Relaxed structures: F-43m GaSb(111)A on P63/mmc WS2(0001)

4 cells of GaSb(111)A on 7 of WS2(0001), with [1-10] along [5-4-10]; the film is strained by −3.0% and −3.0% in the plane and +1.6% along its normal. The learned potential PET-MAD placed the film on the substrate, for up to three pairs of terminations. DFT then relaxed up to 6 Å on each side of the interface, with the rest of the substrate held and the rest of the film rigid, and the same atoms of each slab alone.

The strained slab of F-43m GaSb(111)A alone (28 Ga and 28 Sb atoms), relaxed in r2SCAN+rVV10:
56
Lattice="-1.5837 8.2292 0 -6.3348 -5.4861 0 0 0 38.4" pbc="T T F"
Ga -5.595 -3.319 7.665
Ga -2.145 -0.458 7.664
Ga -6.546 1.067 7.664
Sb -1.81 2.103 7.675
Sb -5.215 3.282 7.675
Sb -2.561 5.453 7.661
Sb -4.747 -0.856 7.78
Ga -1.597 1.822 10.347
Ga -5.558 3.193 10.347
Ga -2.402 5.9 10.332
Ga -4.762 -0.913 10.457
Sb -1.606 8.199 11.305
Sb -3.965 1.387 11.352
Sb -0.817 4.095 11.353
Sb -4.763 5.462 11.352
Ga -3.179 -2.75 13.975
Ga -0.011 -0.007 13.975
Ga -3.971 1.365 13.975
Ga -0.803 4.108 13.975
Sb -5.555 -3.207 14.919
Sb -2.387 -0.464 14.919
Sb -6.346 0.907 14.919
Sb -3.179 3.65 14.919
Ga -5.554 -3.207 17.559
Ga -2.387 -0.464 17.559
Ga -6.346 0.908 17.559
Ga -3.179 3.651 17.559
Sb -4.763 -0.921 18.503
Sb -1.595 1.822 18.503
Sb -5.555 3.193 18.503
Sb -2.387 5.936 18.503
Ga -4.763 -0.921 21.144
Ga -1.595 1.822 21.144
Ga -5.554 3.193 21.144
Ga -2.387 5.936 21.144
Sb -3.179 -2.75 22.088
Sb -0.011 -0.007 22.088
Sb -3.971 1.365 22.088
Sb -0.803 4.108 22.088
Ga -3.179 -2.75 24.728
Ga -0.011 -0.007 24.728
Ga -3.971 1.365 24.728
Ga -0.803 4.108 24.728
Sb -5.559 -3.209 25.644
Sb -2.386 -0.461 25.643
Sb -3.175 3.645 25.644
Sb -6.346 0.906 25.764
Ga -5.662 -3.239 28.284
Ga -2.347 -0.365 28.284
Ga -3.105 3.559 28.285
Ga -6.346 0.897 28.558
Sb -4.704 -0.994 29.279
Sb -5.526 3.261 29.283
Sb -2.47 5.911 29.282
Sb -1.593 1.814 29.493
Ga -4.763 5.472 30.784

The interface (28 Ga, 56 S, 28 Sb and 28 W atoms), relaxed in r2SCAN+rVV10:
140
Lattice="-1.5837 8.2292 0 -6.3348 -5.4861 0 0 0 64" pbc="T T F"
S -6.334 -1.83 7.476
S -3.166 -1.83 7.476
S -4.75 0.913 7.476
S -1.583 0.913 7.476
S -6.334 3.656 7.476
S -3.166 3.656 7.476
S -1.583 6.4 7.476
W -6.335 -3.659 9.037
W -4.752 -0.916 9.037
W -1.584 -0.916 9.037
W -6.335 1.827 9.037
W -3.168 1.827 9.037
W -4.752 4.57 9.037
W -1.584 4.57 9.037
S -6.335 -1.829 10.6
S -3.167 -1.829 10.6
S -4.751 0.914 10.6
S -1.584 0.914 10.6
S -6.335 3.657 10.6
S -3.167 3.657 10.6
S -1.584 6.4 10.6
S -6.335 -3.657 13.652
S -4.751 -0.914 13.652
S -1.584 -0.914 13.652
S -6.335 1.829 13.652
S -3.167 1.829 13.652
S -4.751 4.572 13.652
S -1.584 4.572 13.652
W -6.335 -1.829 15.214
W -3.167 -1.829 15.214
W -4.751 0.914 15.214
W -1.584 0.914 15.214
W -6.335 3.657 15.214
W -3.167 3.657 15.214
W -1.584 6.401 15.214
S -6.335 -3.657 16.776
S -4.751 -0.914 16.776
S -1.584 -0.914 16.776
S -6.335 1.829 16.776
S -3.167 1.829 16.776
S -4.751 4.572 16.776
S -1.584 4.572 16.776
S -6.335 -1.829 19.862
S -3.167 -1.829 19.862
S -4.751 0.914 19.862
S -1.584 0.914 19.862
S -6.335 3.657 19.862
S -3.167 3.657 19.862
S -1.584 6.401 19.862
W -6.335 -3.657 21.424
W -4.751 -0.914 21.424
W -1.584 -0.914 21.424
W -6.335 1.829 21.424
W -3.167 1.829 21.424
W -4.751 4.572 21.424
W -1.584 4.572 21.424
S -6.335 -1.829 22.986
S -3.167 -1.829 22.986
S -4.751 0.914 22.986
S -1.584 0.914 22.986
S -6.335 3.657 22.986
S -3.167 3.657 22.986
S -1.584 6.401 22.986
S -4.756 -2.742 26.06
S -6.339 -0.002 26.06
S -3.171 -0.008 26.063
S -0.011 0.005 26.064
S -4.755 2.743 26.05
S -1.586 2.743 26.06
S -3.164 5.49 26.063
W -6.339 -3.656 27.627
W -4.756 -0.916 27.627
W -1.588 -0.915 27.63
W -6.339 1.835 27.612
W -3.177 1.824 27.612
W -4.749 4.568 27.612
W -1.586 4.57 27.628
S -4.742 -2.749 29.179
S -6.339 0.014 29.177
S -3.174 0.003 29.193
S 0 0.001 29.192
S -4.754 2.743 29.183
S -1.6 2.735 29.179
S -3.173 5.482 29.193
Sb -6.341 -1.805 31.891
Ga -4.988 -3.375 33.713
Ga -5.659 0.136 33.721
Ga -2.047 3.304 33.711
Ga -1.592 -0.898 34.374
Sb -3.25 1.037 34.567
Sb -7.008 2.328 34.567
Sb -4.018 4.921 34.564
Sb -6.346 -1.813 35.318
Ga -3.193 0.944 37.322
Ga -7.109 2.299 37.322
Ga -3.979 5.008 37.322
Ga -6.344 -1.821 37.797
Sb -3.969 -1.365 38.38
Sb -0.801 1.378 38.38
Sb -4.761 2.75 38.38
Sb -1.593 5.493 38.38
Ga -3.969 -1.365 41.02
Ga -0.801 1.379 41.02
Ga -4.761 2.75 41.02
Ga -1.593 5.493 41.02
Sb -4.761 -3.651 41.964
Sb -1.593 -0.907 41.964
Sb -5.553 0.464 41.964
Sb -2.385 3.207 41.964
Ga -4.761 -3.65 44.604
Ga -1.593 -0.907 44.604
Ga -5.553 0.464 44.604
Ga -2.385 3.207 44.604
Sb -6.344 -1.822 45.548
Sb -3.177 0.921 45.548
Sb -7.136 2.293 45.548
Sb -3.969 5.036 45.548
Ga -6.344 -1.822 48.189
Ga -3.177 0.921 48.189
Ga -7.136 2.293 48.189
Ga -3.969 5.036 48.189
Sb -3.969 -1.365 49.133
Sb -0.801 1.378 49.133
Sb -4.761 2.75 49.133
Sb -1.593 5.493 49.133
Ga -3.959 -1.367 51.782
Ga -0.801 1.371 51.782
Ga -4.757 2.75 51.762
Ga -1.591 5.494 51.782
Sb -4.76 -3.651 52.741
Sb -1.587 -0.911 52.713
Sb -5.545 0.459 52.738
Sb -2.377 3.204 52.74
Ga -1.588 -0.915 55.34
Ga -5.359 0.971 55.339
Ga -2.913 3.098 55.339
Ga -5.984 4.167 55.338
Sb -3.103 0.844 56.609
Sb -7.217 2.266 56.6
Sb -3.933 5.116 56.611

The strained slab of F-43m GaSb(111)A alone (28 Ga and 28 Sb atoms), relaxed in r2SCAN+rVV10:
56
Lattice="-1.5837 8.2292 0 -6.3348 -5.4861 0 0 0 38.4" pbc="T T F"
Sb -6.338 -1.8 6.783
Ga -5.003 -3.332 8.68
Ga -5.677 0.105 8.685
Ga -2.001 3.31 8.68
Ga -1.586 -0.888 9.392
Sb -3.257 1.047 9.547
Sb -6.995 2.343 9.546
Sb -4.009 4.924 9.541
Sb -6.34 -1.807 10.324
Ga -3.185 0.954 12.306
Ga -7.099 2.311 12.306
Ga -3.969 5.018 12.306
Ga -6.334 -1.81 12.799
Sb -3.959 -1.353 13.372
Sb -0.791 1.39 13.372
Sb -4.751 2.761 13.372
Sb -1.583 5.504 13.372
Ga -3.959 -1.353 16.012
Ga -0.792 1.39 16.012
Ga -4.751 2.761 16.012
Ga -1.583 5.504 16.012
Sb -4.751 -3.639 16.957
Sb -1.583 -0.896 16.957
Sb -5.543 0.475 16.957
Sb -2.375 3.218 16.957
Ga -4.751 -3.639 19.597
Ga -1.583 -0.896 19.597
Ga -5.543 0.476 19.597
Ga -2.375 3.219 19.597
Sb -6.334 -1.811 20.541
Sb -3.167 0.933 20.541
Sb -7.126 2.304 20.541
Sb -3.959 5.047 20.541
Ga -6.334 -1.81 23.181
Ga -3.167 0.933 23.181
Ga -7.126 2.304 23.181
Ga -3.959 5.047 23.181
Sb -3.959 -1.353 24.125
Sb -0.791 1.39 24.125
Sb -4.751 2.761 24.125
Sb -1.583 5.504 24.125
Ga -3.949 -1.356 26.774
Ga -0.791 1.383 26.775
Ga -4.747 2.761 26.754
Ga -1.581 5.506 26.775
Sb -4.75 -3.639 27.734
Sb -1.577 -0.9 27.705
Sb -5.535 0.47 27.73
Sb -2.367 3.216 27.733
Ga -1.578 -0.904 30.332
Ga -5.349 0.982 30.331
Ga -2.903 3.109 30.331
Ga -5.974 4.178 30.33
Sb -3.093 0.856 31.601
Sb -7.207 2.277 31.592
Sb -3.923 5.127 31.603
